Relaxed surfaces of TiSiY (P4/nmm)

Miller indices refer to the conventional cell with roughly a = 4.0 Å, c = 7.5 Å. A slab's termination, or an adsorbate's site, needn't be the most stable one. Unless it was free, the lattice is the bulk crystal's, which may come from another functional.

A (001) slab (4 Si, 4 Ti and 4 Y atoms, net moment 2.3 μB), relaxed in r2SCAN+rVV10:
12
Lattice="4.0105 0 0 0 4.0105 0 0 0 28.3046" pbc="T T F"
Y 3.008 3.008 7.723
Si 1.003 1.003 8.522
Ti 3.008 1.003 10.318
Ti 1.003 3.008 10.318
Si 3.008 3.008 12.134
Y 1.003 1.003 12.999
Y 3.008 3.008 15.306
Si 1.003 1.003 16.171
Ti 3.008 1.003 17.986
Ti 1.003 3.008 17.986
Si 3.008 3.008 19.783
Y 1.003 1.003 20.581
